Relaxed crystal structures

CsEuTa2O7 (P4/mmm), relaxed in r2SCAN:
{"group": "P4/mmm", "cell": {"a": 3.873, "c": 11.385}, "sites": [["Cs", "1a", 0, 0, 0], ["Eu", "1b", 0, 0, 0.5], ["Ta", "2h", 0.5, 0.5, 0.3035], ["O", "1d", 0.5, 0.5, 0.5], ["O", "2h", 0.5, 0.5, 0.1467], ["O", "4i", 0, 0.5, 0.3424]]}

CsYV2O7 (R3m), relaxed in r2SCAN:
{"group": "R3m", "cell": {"a": 5.902, "c": 21.836}, "sites": [["Cs", "3a", 0, 0, 0.186], ["Y", "3a", 0, 0, 0.0014], ["V", "3a", 0, 0, 0.4196], ["V", "3a", 0, 0, 0.5836], ["O", "3a", 0, 0, 0.5017], ["O", "9b", 0.1766, -0.1766, 0.0629], ["O", "9b", -0.1763, 0.1763, -0.0604]]}

FrYV2O7 (R3m), relaxed in r2SCAN:
{"group": "R3m", "cell": {"a": 5.926, "c": 21.79}, "sites": [["Fr", "3a", 0, 0, 0.188], ["Y", "3a", 0, 0, 0.0016], ["V", "3a", 0, 0, 0.4194], ["V", "3a", 0, 0, 0.584], ["O", "3a", 0, 0, 0.5018], ["O", "9b", 0.1772, -0.1772, 0.0624], ["O", "9b", -0.1769, 0.1769, -0.0599]]}

FrGdV2O7 (R3m), relaxed in r2SCAN:
{"group": "R3m", "cell": {"a": 5.968, "c": 21.984}, "sites": [["Fr", "3a", 0, 0, 0.188], ["Gd", "3a", 0, 0, 0.0019], ["V", "3a", 0, 0, 0.4204], ["V", "3a", 0, 0, 0.5835], ["O", "3a", 0, 0, 0.502], ["O", "9b", 0.1783, -0.1783, 0.0636], ["O", "9b", -0.178, 0.178, -0.0605]]}

FrCeV2O7 (R3m), relaxed in r2SCAN:
{"group": "R3m", "cell": {"a": 6.042, "c": 22.428}, "sites": [["Fr", "3a", 0, 0, 0.188], ["Ce", "3a", 0, 0, 0.0029], ["V", "3a", 0, 0, 0.4231], ["V", "3a", 0, 0, 0.5828], ["O", "3a", 0, 0, 0.503], ["O", "9b", 0.1801, -0.1801, 0.0667], ["O", "9b", -0.1798, 0.1798, -0.0614]]}
